Relaxed structures from a DFT study of interstitial H at the I3 (T2) stacking fault on (0001) in Si (P63/mmc)

They can include metastable forms and reference structures, such as a clean host or a free molecule. Learned potentials proposed many of the starting structures, and made any amorphous part.

A guest at one site (HSi240, charge +1), relaxed in r2SCAN:
241
Lattice="11.4965 -6.6375 0 0 13.275 0 0 0 31.66" pbc="T T T"
Si 5.746 -3.315 0.024
Si 9.567 -3.314 0.023
Si 3.843 0.013 0.023
Si 7.665 0.002 0.024
Si 1.932 3.324 0.023
Si 5.753 3.323 0.024
Si 9.586 3.306 0.023
Si 0.001 6.636 0.024
Si 3.833 6.639 0.024
Si 7.655 6.651 0.023
Si 1.913 9.944 0.023
H 0.004 0.004 1.209
Si 5.746 -3.315 2.395
Si 9.567 -3.314 2.395
Si 3.843 0.013 2.395
Si 7.665 0.002 2.394
Si 1.932 3.324 2.395
Si 5.753 3.323 2.395
Si 9.586 3.306 2.395
Si 0.001 6.636 2.395
Si 3.833 6.64 2.394
Si 7.655 6.651 2.395
Si 1.913 9.944 2.395
Si 0.001 0.002 2.799
Si 7.659 -4.419 3.208
Si 5.753 -1.104 3.201
Si 9.58 -1.101 3.201
Si 3.84 2.219 3.208
Si 7.664 2.212 3.201
Si 1.919 5.537 3.201
Si 5.746 5.533 3.201
Si 0.001 8.844 3.208
Si 3.835 8.849 3.201
Si 1.981 -1.141 3.251
Si 0.001 2.288 3.251
Si 9.517 5.497 3.25
Si 7.665 -4.422 5.579
Si 1.933 -1.113 5.619
Si 5.752 -1.104 5.574
Si 9.581 -1.101 5.574
Si 0.001 2.234 5.62
Si 3.834 2.215 5.579
Si 7.664 2.213 5.574
Si 1.918 5.536 5.574
Si 5.747 5.533 5.574
Si 9.566 5.525 5.619
Si 0.001 8.851 5.579
Si 3.835 8.851 5.574
Si 5.748 -3.316 6.376
Si 9.57 -3.307 6.39
Si 0.001 0.003 6.386
Si 3.847 0.008 6.39
Si 7.666 0.002 6.375
Si 1.929 3.33 6.39
Si 5.751 3.322 6.376
Si 9.579 3.307 6.389
Si 0.001 6.638 6.376
Si 3.833 6.64 6.375
Si 7.652 6.645 6.389
Si 1.919 9.944 6.39
Si 5.748 -3.316 8.747
Si 7.665 0.002 8.746
Si 5.751 3.322 8.747
Si 0.001 6.638 8.747
Si 3.833 6.64 8.746
Si 9.578 -3.314 8.757
Si 0.001 0.002 8.757
Si 3.837 0.004 8.757
Si 1.921 3.323 8.757
Si 9.581 3.316 8.756
Si 7.661 6.642 8.756
Si 1.917 9.954 8.757
Si 1.92 -1.105 9.547
Si 5.752 -1.105 9.548
Si 9.581 -1.101 9.548
Si 0.001 2.217 9.547
Si 7.663 2.213 9.548
Si 1.918 5.536 9.548
Si 5.747 5.533 9.548
Si 9.579 5.532 9.547
Si 3.836 8.85 9.548
Si 7.662 -4.421 9.55
Si 3.837 2.217 9.55
Si 0.001 8.848 9.55
Si 7.665 -4.423 11.92
Si 1.917 -1.104 11.919
Si 5.75 -1.105 11.919
Si 9.581 -1.103 11.919
Si 0.001 2.215 11.919
Si 3.834 2.215 11.92
Si 7.664 2.214 11.919
Si 1.917 5.535 11.919
Si 5.748 5.533 11.919
Si 9.581 5.533 11.919
Si 0.001 8.851 11.92
Si 3.834 8.851 11.919
Si 5.749 -3.317 12.712
Si 9.581 -3.316 12.71
Si 0.001 0.002 12.71
Si 3.834 0.002 12.71
Si 7.665 0.002 12.712
Si 1.917 3.321 12.71
Si 5.749 3.321 12.712
Si 9.581 3.32 12.71
Si 0.001 6.639 12.712
Si 3.833 6.639 12.712
Si 7.664 6.639 12.71
Si 1.917 9.958 12.71
Si 5.749 -3.316 15.063
Si 9.582 -3.316 15.061
Si 0.001 0.002 15.061
Si 3.833 0.002 15.061
Si 7.666 0.002 15.062
Si 1.917 3.321 15.061
Si 5.75 3.321 15.063
Si 9.582 3.321 15.061
Si 0.001 6.64 15.063
Si 3.833 6.64 15.062
Si 7.666 6.64 15.061
Si 1.917 9.959 15.061
Si 9.581 -5.529 15.853
Si 3.833 -2.21 15.853
Si 7.666 -2.21 15.853
Si 1.917 1.108 15.853
Si 5.749 1.108 15.853
Si 9.581 1.109 15.853
Si 0.001 4.427 15.853
Si 3.833 4.427 15.853
Si 7.666 4.427 15.853
Si 1.917 7.746 15.853
Si 5.749 7.746 15.853
Si 0.001 11.065 15.853
Si 9.581 -5.529 18.226
Si 3.833 -2.21 18.225
Si 7.666 -2.211 18.225
Si 1.917 1.108 18.226
Si 5.749 1.108 18.225
Si 9.581 1.109 18.225
Si 0.001 4.427 18.225
Si 3.833 4.427 18.225
Si 7.666 4.427 18.225
Si 1.917 7.746 18.225
Si 5.749 7.746 18.225
Si 0.001 11.065 18.226
Si 5.749 -3.316 19.016
Si 9.582 -3.316 19.017
Si 0.001 0.002 19.017
Si 3.833 0.002 19.017
Si 7.666 0.002 19.016
Si 1.917 3.321 19.017
Si 5.75 3.321 19.016
Si 9.582 3.321 19.017
Si 0.001 6.64 19.016
Si 3.833 6.64 19.016
Si 7.666 6.64 19.017
Si 1.917 9.959 19.017
Si 5.749 -3.317 21.366
Si 9.581 -3.316 21.368
Si 0.001 0.002 21.368
Si 3.834 0.002 21.368
Si 7.665 0.002 21.367
Si 1.917 3.321 21.368
Si 5.749 3.321 21.366
Si 9.581 3.32 21.368
Si 0.001 6.639 21.366
Si 3.833 6.639 21.367
Si 7.664 6.639 21.368
Si 1.917 9.958 21.368
Si 7.665 -4.423 22.158
Si 1.917 -1.104 22.16
Si 5.75 -1.105 22.159
Si 9.581 -1.103 22.159
Si 0.001 2.215 22.16
Si 3.834 2.215 22.158
Si 7.664 2.214 22.159
Si 1.917 5.535 22.159
Si 5.748 5.533 22.159
Si 9.581 5.533 22.16
Si 0.001 8.851 22.158
Si 3.834 8.851 22.159
Si 7.662 -4.421 24.528
Si 1.92 -1.105 24.531
Si 5.752 -1.105 24.53
Si 9.581 -1.101 24.53
Si 0.001 2.217 24.531
Si 3.837 2.217 24.528
Si 7.663 2.213 24.53
Si 1.918 5.536 24.53
Si 5.747 5.533 24.53
Si 9.579 5.532 24.531
Si 0.001 8.848 24.528
Si 3.836 8.85 24.53
Si 5.748 -3.316 25.331
Si 9.578 -3.314 25.321
Si 0.001 0.002 25.322
Si 3.837 0.004 25.322
Si 7.665 0.002 25.332
Si 1.921 3.323 25.321
Si 5.751 3.322 25.331
Si 9.581 3.316 25.322
Si 0.001 6.638 25.331
Si 3.833 6.64 25.332
Si 7.661 6.642 25.322
Si 1.917 9.954 25.322
Si 5.748 -3.316 27.702
Si 9.57 -3.307 27.688
Si 0.001 0.003 27.692
Si 3.847 0.008 27.689
Si 7.665 0.002 27.703
Si 1.929 3.33 27.688
Si 5.751 3.322 27.702
Si 9.579 3.307 27.689
Si 0.001 6.638 27.702
Si 3.833 6.64 27.703
Si 7.652 6.645 27.689
Si 1.919 9.944 27.689
Si 7.664 -4.422 28.499
Si 1.933 -1.113 28.459
Si 5.752 -1.104 28.505
Si 9.581 -1.101 28.505
Si 0.001 2.234 28.459
Si 3.834 2.215 28.499
Si 7.664 2.213 28.505
Si 1.918 5.536 28.505
Si 5.747 5.533 28.505
Si 9.566 5.525 28.459
Si 0.001 8.851 28.499
Si 3.835 8.851 28.505
Si 1.982 -1.141 30.827
Si 0.001 2.288 30.827
Si 9.517 5.497 30.828
Si 7.658 -4.419 30.87
Si 5.753 -1.104 30.877
Si 9.58 -1.101 30.877
Si 3.84 2.219 30.87
Si 7.664 2.212 30.877
Si 1.919 5.537 30.877
Si 5.746 5.533 30.877
Si 0.001 8.844 30.87
Si 3.835 8.849 30.877
Si 0.001 0.002 31.279

A guest at one site (HSi240, charge +1), relaxed in r2SCAN:
241
Lattice="11.4965 -6.6375 0 0 13.275 0 0 0 31.66" pbc="T T T"
Si 5.749 -3.313 0.02
Si 9.581 -3.313 0.018
Si 0.002 0.004 0.02
Si 3.833 0.005 0.02
Si 7.665 0.004 0.02
Si 1.917 3.324 0.02
Si 5.749 3.324 0.02
Si 9.582 3.324 0.018
Si 0 6.643 0.018
Si 3.833 6.644 0.017
Si 7.666 6.643 0.018
Si 1.917 9.962 0.02
Si 5.749 -3.31 2.391
Si 9.581 -3.311 2.388
Si 0.002 0.006 2.39
Si 3.833 0.008 2.39
Si 7.664 0.006 2.39
Si 1.917 3.326 2.39
Si 5.75 3.326 2.39
Si 9.582 3.327 2.388
Si 0 6.647 2.387
Si 3.833 6.647 2.385
Si 7.667 6.647 2.387
Si 1.918 9.965 2.391
Si 7.665 -4.416 3.186
Si 1.919 -1.097 3.192
Si 5.748 -1.097 3.192
Si 9.582 -1.098 3.187
Si -0.001 2.219 3.184
Si 3.834 2.22 3.188
Si 7.668 2.219 3.184
Si 1.917 5.542 3.181
Si 5.75 5.542 3.181
Si 9.582 5.539 3.187
Si 0.002 8.859 3.186
Si 3.834 8.858 3.187
Si 1.915 5.549 5.549
Si 5.752 5.549 5.549
Si 7.666 -4.413 5.556
Si 11.493 -4.418 5.553
Si 1.92 -1.095 5.565
Si 5.747 -1.095 5.565
Si 9.581 -1.097 5.557
Si 3.834 2.226 5.56
Si 7.671 2.219 5.553
Si 9.582 5.541 5.557
Si 0.001 8.862 5.556
Si 3.834 8.859 5.557
Si 1.909 3.336 6.336
Si 5.758 3.336 6.336
Si 5.749 -3.311 6.356
Si 9.581 -3.308 6.356
Si 0.002 0.008 6.358
Si 3.833 0.016 6.372
Si 7.665 0.008 6.358
Si 9.582 3.329 6.356
Si -0.001 6.65 6.354
Si 3.833 6.646 6.353
Si 7.668 6.65 6.354
Si 1.918 9.964 6.357
Si 11.495 -6.632 8.729
Si 5.747 -3.316 8.726
Si 9.581 -3.308 8.726
Si 7.669 0.006 8.729
Si 11.493 0.017 8.723
Si 9.582 3.33 8.726
Si 1.892 3.35 8.7
Si 5.775 3.35 8.7
Si 3.833 6.647 8.724
Si 7.671 6.654 8.723
Si 1.92 9.959 8.726
Si 3.833 0.014 8.754
Si 3.834 2.269 9.449
Si 7.668 -4.413 9.529
Si 1.916 -1.104 9.527
Si 5.752 -1.104 9.527
Si 9.585 -1.098 9.531
Si 0 2.219 9.522
Si 7.667 2.219 9.522
Si 9.579 5.54 9.531
Si 1.911 5.552 9.523
Si 5.756 5.552 9.523
Si -0.001 8.862 9.529
Si 3.834 8.855 9.53
Si 3.834 2.588 11.777
Si 7.686 -4.437 11.9
Si 11.493 -4.429 11.892
Si 5.813 -1.17 11.895
Si 9.579 -1.11 11.902
Si 7.67 2.209 11.892
Si 11.477 2.201 11.9
Si 9.585 5.528 11.902
Si 1.902 5.572 11.896
Si 5.765 5.572 11.896
Si 3.834 8.844 11.902
Si 1.854 12.105 11.895
H 3.834 1.087 12.26
Si 11.49 -6.633 12.719
Si 9.585 -3.319 12.71
Si 7.673 0.005 12.719
Si 11.478 0.005 12.713
Si 9.579 3.319 12.709
Si 1.858 3.375 12.725
Si 5.809 3.375 12.725
Si 3.833 6.64 12.71
Si 7.685 6.642 12.713
Si 1.901 9.907 12.718
Si 5.766 9.907 12.718
Si 3.833 -0.389 12.841
Si 9.584 -3.327 15.062
Si 3.834 -0.029 15.143
Si 7.675 -0.009 15.068
Si 1.923 3.32 15.075
Si 5.744 3.32 15.075
Si 9.58 3.311 15.062
Si 0 6.63 15.065
Si 3.834 6.639 15.063
Si 7.667 6.63 15.065
Si 11.49 6.628 15.068
Si 1.91 9.942 15.07
Si 5.758 9.942 15.07
Si 7.67 -2.221 15.863
Si 11.494 -2.219 15.864
Si 1.902 1.102 15.86
Si 5.765 1.102 15.86
Si 9.586 1.102 15.864
Si 3.834 4.431 15.866
Si 7.669 4.418 15.864
Si 11.494 4.417 15.863
Si 1.914 7.732 15.865
Si 5.753 7.732 15.865
Si 9.578 7.739 15.864
Si 3.834 11.018 15.889
Si 7.667 -2.218 18.237
Si 1.916 1.102 18.237
Si 5.751 1.102 18.237
Si 9.583 1.102 18.237
Si 0.001 4.42 18.238
Si 3.834 4.422 18.239
Si 7.667 4.42 18.238
Si 1.917 7.736 18.239
Si 5.751 7.736 18.239
Si 9.581 7.739 18.237
Si 0 11.057 18.237
Si 3.834 11.047 18.258
Si 9.582 -3.324 19.031
Si 3.834 -0.006 19.028
Si 7.667 -0.005 19.029
Si 1.917 3.315 19.03
Si 5.75 3.315 19.03
Si 9.582 3.314 19.031
Si 0.001 6.632 19.031
Si 3.834 6.634 19.033
Si 7.667 6.632 19.031
Si 1.912 9.947 19.036
Si 5.756 9.947 19.036
Si 0 13.27 19.029
Si 9.582 -3.322 21.383
Si 3.833 -0.003 21.382
Si 7.665 -0.003 21.382
Si 1.917 3.315 21.383
Si 5.749 3.315 21.383
Si 9.582 3.316 21.383
Si 0.001 6.634 21.384
Si 3.833 6.634 21.384
Si 7.666 6.634 21.384
Si 1.915 9.952 21.387
Si 5.751 9.952 21.387
Si 0.001 13.272 21.382
Si 5.75 -1.109 22.175
Si 9.581 -1.109 22.176
Si 0.001 2.21 22.175
Si 3.833 2.21 22.175
Si 7.666 2.21 22.175
Si 1.917 5.528 22.176
Si 5.75 5.528 22.176
Si 9.582 5.528 22.176
Si -0.001 8.846 22.178
Si 3.833 8.847 22.177
Si 7.667 8.846 22.178
Si 1.917 12.166 22.175
Si 7.666 -4.426 24.549
Si 1.918 -1.106 24.547
Si 5.749 -1.106 24.547
Si 9.581 -1.107 24.547
Si 0.002 2.212 24.547
Si 3.834 2.212 24.547
Si 7.666 2.212 24.547
Si 1.917 5.531 24.548
Si 5.75 5.531 24.548
Si 9.582 5.531 24.547
Si 0.001 8.849 24.549
Si 3.834 8.849 24.548
Si 5.75 -3.319 25.344
Si 9.582 -3.319 25.345
Si 0.001 0 25.344
Si 3.833 0 25.344
Si 7.665 0 25.344
Si 1.917 3.318 25.344
Si 5.749 3.318 25.344
Si 9.581 3.318 25.345
Si 0.001 6.637 25.345
Si 3.833 6.637 25.345
Si 7.666 6.637 25.345
Si 1.917 9.956 25.344
Si 5.749 -3.316 27.714
Si 9.582 -3.317 27.715
Si 0.001 0.002 27.714
Si 3.833 0.002 27.714
Si 7.665 0.002 27.714
Si 1.917 3.321 27.714
Si 5.749 3.321 27.714
Si 9.581 3.321 27.715
Si 0.001 6.64 27.715
Si 3.833 6.64 27.715
Si 7.666 6.64 27.715
Si 1.917 9.959 27.714
Si 7.665 -4.422 28.511
Si 1.918 -1.104 28.512
Si 5.749 -1.104 28.512
Si 9.581 -1.104 28.511
Si 0.002 2.215 28.512
Si 3.834 2.215 28.512
Si 7.666 2.215 28.512
Si 1.917 5.534 28.512
Si 5.75 5.534 28.512
Si 9.582 5.534 28.511
Si 0.002 8.853 28.511
Si 3.834 8.853 28.511
Si 7.665 -4.419 30.881
Si 1.918 -1.101 30.882
Si 5.749 -1.101 30.882
Si 9.581 -1.101 30.881
Si 0.002 2.217 30.882
Si 3.834 2.217 30.882
Si 7.665 2.217 30.882
Si 1.917 5.536 30.882
Si 5.75 5.536 30.882
Si 9.582 5.536 30.881
Si 0.002 8.856 30.881
Si 3.834 8.856 30.882

A guest at one site (HSi240, charge +1), relaxed in r2SCAN:
241
Lattice="11.4965 -6.6375 0 0 13.275 0 0 0 31.66" pbc="T T T"
Si 5.749 -3.317 0.018
Si 9.582 -3.317 0.02
Si 0.001 0.002 0.019
Si 3.833 0.001 0.02
Si 7.666 0.002 0.019
Si 1.917 3.32 0.02
Si 5.749 3.32 0.018
Si 9.581 3.32 0.02
Si 0.001 6.639 0.018
Si 3.833 6.639 0.019
Si 7.665 6.639 0.02
Si 1.917 9.958 0.02
Si 5.749 -3.317 2.387
Si 9.581 -3.316 2.389
Si 0.001 0.002 2.389
Si 3.834 0.001 2.389
Si 7.666 0.002 2.387
Si 1.917 3.321 2.389
Si 5.75 3.32 2.387
Si 9.581 3.32 2.389
Si 0.001 6.639 2.387
Si 3.833 6.639 2.387
Si 7.665 6.639 2.389
Si 1.918 9.957 2.389
Si 7.665 -4.423 3.183
Si 1.918 -1.105 3.185
Si 5.751 -1.105 3.185
Si 9.582 -1.103 3.185
Si 0.001 2.215 3.185
Si 3.834 2.215 3.183
Si 7.665 2.213 3.185
Si 1.918 5.534 3.185
Si 5.748 5.532 3.185
Si 9.581 5.533 3.185
Si 0.001 8.851 3.183
Si 3.835 8.851 3.185
Si 7.662 -4.421 5.552
Si 1.92 -1.106 5.554
Si 5.753 -1.105 5.554
Si 9.581 -1.101 5.554
Si 0.001 2.217 5.554
Si 3.837 2.216 5.552
Si 7.663 2.212 5.554
Si 1.918 5.536 5.554
Si 5.747 5.532 5.554
Si 9.579 5.531 5.554
Si 0.001 8.848 5.552
Si 3.836 8.85 5.554
Si 9.578 -3.314 6.345
Si 0.001 0.002 6.344
Si 3.838 0.004 6.345
Si 1.921 3.323 6.345
Si 9.581 3.315 6.345
Si 7.661 6.641 6.345
Si 1.918 9.953 6.345
Si 5.748 -3.316 6.356
Si 7.666 0.002 6.357
Si 5.751 3.321 6.356
Si 0.001 6.637 6.356
Si 3.833 6.639 6.357
Si 5.748 -3.316 8.727
Si 9.57 -3.308 8.712
Si 0.001 0.001 8.714
Si 3.847 0.007 8.712
Si 7.665 0.001 8.728
Si 1.929 3.329 8.712
Si 5.751 3.321 8.727
Si 9.579 3.305 8.712
Si 0.001 6.637 8.727
Si 3.833 6.639 8.728
Si 7.652 6.645 8.712
Si 1.919 9.943 8.712
Si 7.665 -4.423 9.523
Si 1.933 -1.114 9.48
Si 5.752 -1.105 9.529
Si 9.581 -1.103 9.529
Si 0.001 2.232 9.481
Si 3.835 2.215 9.523
Si 7.664 2.213 9.529
Si 1.918 5.535 9.529
Si 5.748 5.532 9.529
Si 9.566 5.524 9.48
Si 0.001 8.851 9.523
Si 3.835 8.85 9.529
Si 1.981 -1.141 11.848
Si 0.001 2.287 11.849
Si 9.518 5.496 11.848
Si 7.657 -4.419 11.895
Si 5.752 -1.104 11.903
Si 9.58 -1.103 11.903
Si 3.841 2.219 11.895
Si 7.665 2.212 11.903
Si 1.919 5.534 11.903
Si 5.747 5.534 11.903
Si 0.001 8.842 11.895
Si 3.834 8.85 11.903
Si 0.001 0.002 12.295
Si 5.745 -3.314 12.705
Si 9.566 -3.316 12.703
Si 3.841 0.014 12.703
Si 7.665 0.002 12.705
Si 1.932 3.321 12.703
Si 5.754 3.323 12.705
Si 9.588 3.307 12.703
Si 0.001 6.634 12.704
Si 3.833 6.639 12.705
Si 7.657 6.651 12.703
Si 1.91 9.945 12.703
H 0.004 -0.001 13.88
Si 5.754 -3.32 15.057
Si 9.589 -3.304 15.059
Si 3.842 -0.011 15.059
Si 7.666 0.002 15.057
Si 1.911 3.334 15.059
Si 5.745 3.318 15.057
Si 9.567 3.32 15.059
Si 0.001 6.645 15.057
Si 3.834 6.639 15.057
Si 7.658 6.627 15.059
Si 1.932 9.957 15.059
Si 0.001 0.002 15.463
Si 9.519 -5.493 15.912
Si 3.842 -2.215 15.866
Si 7.665 -2.209 15.858
Si 1.98 1.144 15.913
Si 5.751 1.107 15.858
Si 9.58 1.106 15.858
Si 0.001 4.436 15.866
Si 3.834 4.429 15.858
Si 7.658 4.422 15.866
Si 1.919 7.744 15.858
Si 5.747 7.745 15.858
Si 0.001 10.992 15.913
Si 3.835 -2.211 18.24
Si 7.664 -2.209 18.234
Si 5.752 1.108 18.234
Si 9.581 1.106 18.234
Si 0.001 4.428 18.24
Si 3.835 4.428 18.234
Si 7.665 4.426 18.24
Si 1.918 7.743 18.234
Si 5.748 7.746 18.234
Si 9.567 -5.521 18.283
Si 1.933 1.117 18.283
Si 0.001 11.047 18.283
Si 5.752 -3.318 19.031
Si 9.58 -3.302 19.046
Si 0.002 0.002 19.045
Si 3.847 -0.004 19.046
Si 7.666 0.002 19.03
Si 1.92 3.335 19.046
Si 5.748 3.319 19.031
Si 9.57 3.311 19.046
Si 0.002 6.641 19.031
Si 3.834 6.639 19.03
Si 7.652 6.634 19.046
Si 1.929 9.949 19.046
Si 5.75 -3.318 21.385
Si 9.58 -3.312 21.395
Si 0.001 0.002 21.397
Si 3.838 0 21.395
Si 7.665 0.002 21.384
Si 1.918 3.325 21.395
Si 5.749 3.32 21.385
Si 9.578 3.317 21.395
Si 0.001 6.64 21.385
Si 3.833 6.639 21.384
Si 7.661 6.638 21.395
Si 1.921 9.954 21.395
Si 7.665 -4.423 22.181
Si 1.92 -1.106 22.182
Si 5.754 -1.107 22.182
Si 9.582 -1.1 22.182
Si 0.001 2.217 22.182
Si 3.835 2.215 22.181
Si 7.662 2.212 22.182
Si 1.917 5.538 22.182
Si 5.745 5.531 22.182
Si 9.579 5.531 22.182
Si 3.838 8.849 22.182
Si 0.001 8.85 22.181
Si 7.666 -4.423 24.552
Si 1.918 -1.105 24.553
Si 5.751 -1.106 24.553
Si 9.582 -1.103 24.553
Si 0.001 2.215 24.553
Si 3.834 2.214 24.552
Si 7.664 2.213 24.553
Si 1.917 5.535 24.553
Si 5.748 5.532 24.553
Si 9.581 5.533 24.553
Si 0.001 8.851 24.552
Si 3.835 8.851 24.553
Si 5.75 -3.318 25.35
Si 9.581 -3.316 25.348
Si 0.001 0.002 25.348
Si 3.834 0.001 25.348
Si 7.666 0.002 25.35
Si 1.918 3.321 25.348
Si 5.749 3.32 25.35
Si 9.581 3.32 25.348
Si 0.001 6.64 25.35
Si 3.833 6.639 25.35
Si 7.665 6.639 25.348
Si 1.918 9.957 25.348
Si 5.75 -3.317 27.718
Si 9.582 -3.317 27.717
Si 0.001 0.002 27.717
Si 3.834 0.002 27.717
Si 7.666 0.002 27.718
Si 1.917 3.32 27.717
Si 5.749 3.32 27.718
Si 9.582 3.32 27.717
Si 0.001 6.639 27.718
Si 3.833 6.639 27.718
Si 7.665 6.639 27.717
Si 1.917 9.958 27.717
Si 7.666 -4.423 28.514
Si 1.918 -1.105 28.513
Si 5.75 -1.104 28.514
Si 9.582 -1.105 28.514
Si 0.001 2.214 28.513
Si 3.833 2.214 28.514
Si 7.666 2.214 28.514
Si 1.918 5.533 28.514
Si 5.75 5.533 28.514
Si 9.582 5.533 28.513
Si 0.001 8.852 28.514
Si 3.834 8.852 28.514
Si 7.666 -4.423 30.883
Si 1.918 -1.105 30.883
Si 5.75 -1.104 30.883
Si 9.582 -1.105 30.883
Si 0.001 2.214 30.883
Si 3.833 2.214 30.883
Si 7.666 2.214 30.883
Si 1.918 5.533 30.883
Si 5.75 5.533 30.883
Si 9.582 5.533 30.883
Si 0.001 8.852 30.883
Si 3.833 8.852 30.883
